Relaxed structures: Fm-3m Rh(100) on Fm-3m TaN(100)

5 cells of Rh(100) on 4 of TaN(100), with [031] along [011]; the film is strained by +3.4% and +3.4% in the plane and −3.0% along its normal. The learned potential PET-MAD placed the film on the substrate, for up to three pairs of terminations. DFT then relaxed up to 6 Å on each side of the interface, with the rest of the substrate held and the rest of the film rigid, and the same atoms of each slab alone.

The interface (N24Rh35Ta24), relaxed in r2SCAN+rVV10:
83
Lattice="6.2063 0 0 0 6.2063 0 0 0 38.4" pbc="T T F"
N 2.826 3.003 6.856
N 5.929 3.003 6.856
N 2.826 6.106 6.856
N 5.929 6.106 6.856
Ta 1.272 1.448 7.218
Ta 4.376 1.448 7.218
Ta 1.272 4.551 7.218
Ta 4.376 4.551 7.218
Ta 2.865 3.025 9.143
Ta 5.969 3.025 9.143
Ta 2.865 6.128 9.143
Ta 5.969 6.128 9.143
N 1.314 1.476 9.394
N 4.418 1.476 9.394
N 1.314 4.58 9.394
N 4.418 4.58 9.394
N 2.802 3.011 11.398
N 5.905 3.011 11.398
N 2.802 6.114 11.398
N 5.905 6.114 11.398
Ta 1.259 1.462 11.609
Ta 4.362 1.462 11.609
Ta 1.259 4.565 11.609
Ta 4.362 4.565 11.609
Ta 2.709 0.028 13.7
N 4.566 1.277 13.69
N 1.081 1.661 13.691
Ta 2.943 2.903 13.685
Ta 5.804 3.137 13.686
N 1.46 4.377 13.68
N 4.19 4.763 13.683
Ta 6.05 6.009 13.684
Ta 1.332 1.418 15.807
Ta 4.311 1.495 15.809
Ta 4.404 4.53 15.807
Ta 1.239 4.637 15.804
N 5.957 2.987 15.923
N 2.784 3.059 15.96
N 2.859 6.082 16.011
N 5.889 6.159 15.957
N 4.412 1.447 17.922
N 1.315 1.507 17.921
N 4.348 4.512 17.919
N 1.208 4.614 17.92
Ta 5.927 3.018 18.422
Ta 2.819 3.024 18.464
Ta 5.925 6.127 18.465
Ta 2.824 6.123 18.588
Rh 0.975 0.479 20.589
Rh 3.393 1.779 20.587
Rh 2.277 4.27 20.592
Rh 4.691 5.568 20.592
Rh 5.942 3.024 20.714
Rh 5.295 1.131 22.451
Rh 1.628 2.379 22.451
Rh 4.045 3.667 22.451
Rh 0.376 4.92 22.451
Rh 2.836 6.129 22.489
Rh 5.94 3.025 24.232
Rh 0.967 0.557 24.289
Rh 3.472 1.791 24.289
Rh 2.2 4.259 24.288
Rh 4.705 5.492 24.288
Rh 5.319 1.163 26.111
Rh 1.595 2.404 26.111
Rh 4.077 3.646 26.111
Rh 0.354 4.887 26.111
Rh 2.836 6.128 26.111
Rh 0.974 0.543 27.949
Rh 3.457 1.785 27.949
Rh 5.939 3.026 27.949
Rh 2.215 4.267 27.949
Rh 4.698 5.509 27.949
Rh 5.317 1.163 29.791
Rh 1.594 2.404 29.791
Rh 4.076 3.645 29.791
Rh 0.352 4.886 29.791
Rh 2.835 6.128 29.791
Rh 0.977 0.542 31.509
Rh 3.459 1.783 31.509
Rh 5.942 3.025 31.509
Rh 2.218 4.266 31.509
Rh 4.7 5.507 31.509

The strained slab of Fm-3m Rh(100) alone (Rh35), relaxed in r2SCAN+rVV10:
35
Lattice="6.2063 0 0 0 6.2063 0 0 0 24" pbc="T T F"
Rh 0.998 0.581 6.581
Rh 3.48 1.822 6.581
Rh 5.963 3.063 6.581
Rh 2.239 4.305 6.581
Rh 4.721 5.546 6.581
Rh 5.342 1.202 8.317
Rh 1.618 2.443 8.317
Rh 4.101 3.684 8.317
Rh 0.377 4.925 8.317
Rh 2.859 6.167 8.317
Rh 0.997 0.581 10.157
Rh 3.48 1.822 10.157
Rh 5.962 3.063 10.157
Rh 2.239 4.305 10.157
Rh 4.721 5.546 10.157
Rh 5.342 1.201 11.999
Rh 1.618 2.443 11.999
Rh 4.101 3.684 11.999
Rh 0.377 4.925 11.999
Rh 2.859 6.166 11.999
Rh 0.997 0.582 13.837
Rh 3.48 1.823 13.837
Rh 5.962 3.064 13.837
Rh 2.238 4.306 13.837
Rh 4.721 5.547 13.837
Rh 5.341 1.201 15.679
Rh 1.617 2.442 15.679
Rh 4.099 3.684 15.679
Rh 0.376 4.925 15.679
Rh 2.858 6.166 15.679
Rh 1 0.58 17.397
Rh 3.482 1.822 17.397
Rh 5.965 3.063 17.397
Rh 2.241 4.304 17.397
Rh 4.724 5.546 17.397
